Relaxed surfaces of Cs3Al3Se4SO (P-1)

Miller indices refer to the conventional cell with roughly a = 7.5 Å, b = 7.6 Å, c = 17.4 Å, alpha = 111.8°, beta = 102.7°, gamma = 59.2°. A slab's termination, or an adsorbate's site, needn't be the most stable one. Unless it was free, the lattice is the bulk crystal's, which may come from another functional.

A (100) slab (12 Al, 12 Cs, 4 O, 4 S and 16 Se atoms), relaxed in r2SCAN:
48
Lattice="7.5975 0 0 1.1433 16.1028 0 0 0 26.8158" pbc="T T F"
Cs 3.841 9.545 8.377
Cs 1.521 15.045 8.368
Se 8.163 11.331 8.473
Se 4.503 13.129 8.52
Se 4.719 0.921 8.688
Cs 6.094 4.329 8.698
Se 2.611 5.833 8.904
S 6.801 7.718 9.2
Al 6.48 12.456 9.733
Al 5.455 14.942 9.787
O 1.767 2.52 9.96
Al 7.575 9.653 10.065
Al 1.01 6.928 10.301
O 6.905 14.077 10.251
Al 3.21 1.647 10.415
Al 2.164 4.127 10.527
S 1.732 8.847 11.257
Se 5.99 10.81 11.42
Se 3.94 15.674 11.521
Se 4.128 3.433 11.776
Se 0.468 5.173 11.84
Cs 2.442 12.349 11.8
Cs 7.128 1.394 11.871
Cs 4.708 7.093 12.212
Cs 7.634 9.698 14.604
Cs 5.214 15.397 14.945
Cs 2.302 4.442 15.016
Se 4.277 11.618 14.976
Se 8.214 13.358 15.04
Se 0.804 1.117 15.295
Se 6.352 5.981 15.396
S 3.013 7.945 15.559
Al 2.581 12.664 16.288
Al 1.534 15.144 16.401
Al 3.734 9.863 16.515
O 5.437 2.714 16.565
Al 4.767 7.139 16.751
O 2.977 14.271 16.856
Al 6.887 1.85 17.029
Al 5.862 4.335 17.082
S 5.541 9.073 17.616
Se 2.134 10.958 17.912
Cs 6.248 12.462 18.118
Se 7.623 15.87 18.128
Se 7.839 3.662 18.296
Se 4.179 5.46 18.342
Cs 3.223 1.746 18.448
Cs 0.903 7.246 18.438

A (110) slab (12 Al, 12 Cs, 4 O, 4 S and 16 Se atoms), relaxed in r2SCAN with the first 16 atoms held:
48
Lattice="7.4777 0 0 2.7279 17.1323 0 0 0 27.1791" pbc="T T F"
S 6.617 5.987 11.145
O 4.761 0.459 11.28
Se 4.988 9.433 12.036
Se 5.73 14.713 12.191
Se 3.753 3.63 12.37
Cs 7.568 2.874 12.626
Cs 1.361 8.42 12.599
Cs 9.622 14.489 12.805
Cs 4.269 0.385 14.374
Cs 5.052 6.454 14.58
Cs 6.323 12 14.553
Se 2.66 11.244 14.809
Se 0.683 0.161 14.988
Se 1.425 5.441 15.143
O 9.129 14.415 15.899
S 7.274 8.887 16.034
Se 6.356 9.006 8.623
Cs 1.207 4.187 8.705
Cs 2.651 9.864 8.669
Cs 3.424 14.68 8.798
Se 7.198 15.01 8.829
Se 5.049 3.188 8.947
O 5.299 12.187 9.824
S 3.455 6.661 9.909
Se 1.94 0.825 9.998
Al 6.073 10.689 10.288
Al 5.389 7.726 10.399
Al 6.503 13.336 10.36
Al 4.712 4.891 10.565
Al 6.411 16.397 10.62
Al 4.014 1.928 10.694
Se 8.161 11.718 11.031
Se 5.73 3.156 16.148
Al 2.399 12.946 16.485
Al 1.701 9.983 16.614
Al 2.73 15.609 16.559
Al 7.387 1.538 16.819
Al 8.502 7.148 16.781
Al 7.818 4.185 16.891
Se 4.473 14.049 17.181
S 2.958 8.213 17.27
O 1.114 2.687 17.355
Se 8.842 11.686 18.232
Se 9.421 16.997 18.35
Cs 2.989 0.194 18.381
Cs 3.762 5.01 18.51
Cs 5.206 10.687 18.474
Se 7.534 5.868 18.556

A (010) slab (12 Al, 12 Cs, 4 O, 4 S and 16 Se atoms), relaxed in r2SCAN:
48
Lattice="7.5443 0 0 -3.7959 16.9277 0 0 0 27.5938" pbc="T T F"
Cs 1.381 13.41 8.413
Se -2.409 14.34 8.479
Cs 4.053 1.93 8.649
Cs 2.291 7.905 8.874
S -1.534 8.427 8.902
O 6.72 2.693 9.773
Se 3.459 11.12 10.326
Se 4.331 5.182 10.359
Al -2.451 12.895 10.424
Se 2.155 16.268 10.425
Al -2.051 9.882 10.542
Al -3.099 15.51 10.47
Al 5.884 6.995 10.631
Al 6.363 4.018 10.845
Al 7.056 1.405 10.895
Se -0.478 11.642 10.935
Se 1.774 0.634 11.113
Se 0.368 5.822 11.129
O -2.757 14.189 11.564
S 5.3 8.434 12.279
Se 6.266 2.623 12.835
Cs 1.466 9.081 12.982
Cs -0.111 14.979 12.961
Cs 2.568 3.468 13.323
Cs -2.472 11.435 14.27
Cs 6.175 5.823 14.612
Cs -3.589 16.852 14.633
Se 1.375 12.281 14.759
S 2.341 6.47 15.314
O 2.853 0.714 16.03
Se -0.272 9.082 16.465
Se -1.678 14.27 16.481
Se 0.574 3.262 16.659
Al 1.277 10.886 16.748
Al 0.584 13.499 16.698
Al 1.756 7.908 16.962
Al 2.147 5.022 17.052
Al -0.601 16.321 17.123
Al 2.547 2.009 17.169
Se 3.309 9.722 17.235
Se 1.69 15.563 17.169
Se 4.181 3.783 17.268
O 0.92 12.211 17.821
S 1.63 6.476 18.692
Cs 5.35 6.999 18.719
Cs 3.587 12.974 18.944
Se 2.505 0.564 19.114
Cs 6.26 1.494 19.181

A (1-10) slab (18 Al, 18 Cs, 6 O, 6 S and 24 Se atoms), relaxed in r2SCAN with the first 28 atoms held:
72
Lattice="13.1667 0 0 -5.8992 16.3143 0 0 0 28.178" pbc="T T F"
Se 7.899 12.273 11.878
S 4.175 7.803 12.029
S 9.767 6.669 12.461
Se 6.044 2.199 12.612
Se -2.059 10.258 13.323
O 11.552 1.199 13.416
Cs 4.506 11.032 13.529
Se -4.309 15.922 13.523
Se -0.372 4.567 13.613
Cs 8.676 -0.001 13.739
Al 8.97 11.21 13.781
Al 7.991 13.715 13.811
Cs 6.394 5.678 13.91
Al 9.867 8.325 13.992
Al 10.689 5.532 14.186
Cs 0.996 8.18 14.268
Al 12.565 0.143 14.367
Al 11.586 2.648 14.397
Cs -1.286 13.858 14.439
Cs 2.884 2.826 14.649
Se 7.762 9.29 14.565
Se 5.799 14.25 14.655
O -4.162 12.659 14.762
Se 9.449 3.6 14.855
Se 1.346 11.659 15.566
S -2.378 7.188 15.717
S 3.215 6.055 16.149
Se -0.509 1.585 16.3
Se 1.143 12.854 8.223
S 3.056 7.276 8.813
Se 4.475 10.863 9.643
O 5.035 1.841 9.733
Se 8.229 0.203 9.853
Cs -1.79 11.714 9.927
Cs 2.391 0.722 9.979
Se 6.233 5.236 10.005
Al 2.313 11.822 10.031
Al 1.363 14.323 10.081
Al 3.222 8.94 10.292
Cs 0.092 6.461 10.411
Al 4.065 6.158 10.451
Al 6.049 0.768 10.655
Al 5.028 3.292 10.694
Cs 7.24 8.761 10.699
Cs 5.131 14.295 10.722
Se 1.165 9.927 11.023
O 2.4 13.269 11.03
Cs 9.149 3.41 11.099
Se -0.772 14.921 11.064
Se 2.861 4.19 11.166
Se 4.529 9.668 17.012
O 4.989 0.589 17.148
Cs -1.759 10.448 17.079
Se 2.263 15.252 17.114
Se 6.224 3.931 17.155
Cs 0.15 5.097 17.479
Al 2.361 10.566 17.484
Al 1.341 13.09 17.523
Cs -3.641 15.877 17.456
Al 3.325 7.7 17.727
Cs 7.298 7.397 17.767
Al 4.168 4.918 17.886
Al 5.077 2.036 18.147
Al 0.127 15.849 18.097
Se 1.157 8.621 18.173
Cs 4.999 13.136 18.199
Cs 9.179 2.144 18.251
Se -0.839 13.655 18.325
O 2.355 12.016 18.445
Se 2.915 2.995 18.535
S 4.334 6.582 19.365
Se 6.246 1.004 19.955
